Relaxed surfaces of CoSe2 (Pbcn)

Miller indices refer to the conventional cell with roughly a = 4.8 Å, b = 6.8 Å, c = 6.2 Å. A slab's termination, or an adsorbate's site, needn't be the most stable one. Unless it was free, the lattice is the bulk crystal's, which may come from another functional.

A (111) slab (12 Co and 24 Se atoms, net moment 3.6 μB), relaxed in RPBE:
36
Lattice="7.9782 0 0 3.1055 7.903 0 0 0 23.7348" pbc="T T F"
Se 10.288 6.549 6.949
Se 7.836 6.27 7.204
Se 5.063 3.982 7.904
Se 1.803 3.696 8.044
Co 5.926 0.184 8.281
Co 7.421 4.132 8.297
Se 7.621 1.781 8.366
Co 3.314 5.438 8.91
Co 1.901 1.551 9.021
Se 4.318 1.695 9.086
Se 5.167 7.094 9.201
Se 9.675 6.751 10.033
Se 7.614 4.932 10.415
Se 4.11 4.625 10.968
Se 1.903 2.099 11.253
Co 5.858 6.22 11.42
Se 6.706 1.946 11.511
Co 4.31 2.276 11.477
Se 7.483 7.872 12.224
Co 8.331 3.598 12.315
Co 9.879 7.541 12.257
Se 4.308 7.719 12.482
Se 2.101 5.193 12.767
Se 6.575 4.885 13.32
Se 4.514 3.067 13.702
Se 9.022 2.724 14.533
Se 6.766 0.219 14.648
Co 1.205 0.364 14.714
Co 2.897 4.379 14.824
Se 3.462 0.134 15.368
Co 6.768 5.685 15.438
Co 5.158 1.73 15.454
Se 4.408 6.122 15.691
Se 9.126 5.836 15.83
Se 6.353 3.548 16.53
Se 3.901 3.269 16.786

A (111) slab with H added as an adsorbate (12 Co, 1 H and 24 Se atoms, net moment 3.8 μB), relaxed in RPBE with the first 18 atoms held:
37
Lattice="7.9782 0 0 3.1055 7.903 0 0 0 23.7348" pbc="T T F"
Se 10.288 6.549 5.699
Se 7.836 6.27 5.954
Se 5.063 3.982 6.654
Se 1.803 3.696 6.794
Co 5.926 0.184 7.031
Co 7.421 4.132 7.047
Se 7.621 1.781 7.116
Co 3.314 5.438 7.66
Co 1.901 1.551 7.771
Se 4.318 1.695 7.836
Se 5.167 7.094 7.951
Se 9.675 6.751 8.783
Se 7.614 4.932 9.165
Se 4.11 4.625 9.718
Se 1.903 2.099 10.003
Co 4.31 2.276 10.227
Co 5.858 6.22 10.17
Se 6.706 1.946 10.261
Co 9.889 7.535 11.017
Se 7.492 7.88 10.982
Co 8.311 3.592 11.055
Se 4.316 7.712 11.246
Se 2.107 5.185 11.513
Se 6.571 4.904 12.029
Se 4.508 3.071 12.478
Se 8.982 2.692 13.257
Se 6.786 0.182 13.42
Co 1.207 0.311 13.516
Co 2.831 4.36 13.612
Co 6.861 5.661 14.145
Se 3.495 0.113 14.181
Co 5.261 1.815 14.276
Se 4.477 6.021 14.425
Se 9.174 5.878 14.613
Se 6.999 3.342 14.876
Se 3.575 3.063 15.597
H 4.388 4.087 16.324

A (111) slab (12 Co and 24 Se atoms, net moment 3.5 μB), relaxed in RPBE with the first 18 atoms held:
36
Lattice="7.9782 0 0 3.1055 7.903 0 0 0 23.7348" pbc="T T F"
Se 10.288 6.549 5.699
Se 7.836 6.27 5.954
Se 5.063 3.982 6.654
Se 1.803 3.696 6.794
Co 5.926 0.184 7.031
Co 7.421 4.132 7.047
Se 7.621 1.781 7.116
Co 3.314 5.438 7.66
Co 1.901 1.551 7.771
Se 4.318 1.695 7.836
Se 5.167 7.094 7.951
Se 9.675 6.751 8.783
Se 7.614 4.932 9.165
Se 4.11 4.625 9.718
Se 1.903 2.099 10.003
Co 4.31 2.276 10.227
Co 5.858 6.22 10.17
Se 6.706 1.946 10.261
Co 9.892 7.537 11.001
Se 7.495 7.88 10.984
Co 8.315 3.598 11.059
Se 4.324 7.709 11.267
Se 2.108 5.191 11.498
Se 6.588 4.923 12.041
Se 4.507 3.079 12.466
Se 8.988 2.703 13.282
Se 6.795 0.174 13.397
Co 1.211 0.319 13.538
Co 2.842 4.363 13.575
Co 5.253 1.817 14.219
Co 6.864 5.672 14.162
Se 3.484 0.155 14.258
Se 4.495 5.985 14.505
Se 9.178 5.879 14.587
Se 6.946 3.358 14.885
Se 3.787 3.216 15.476
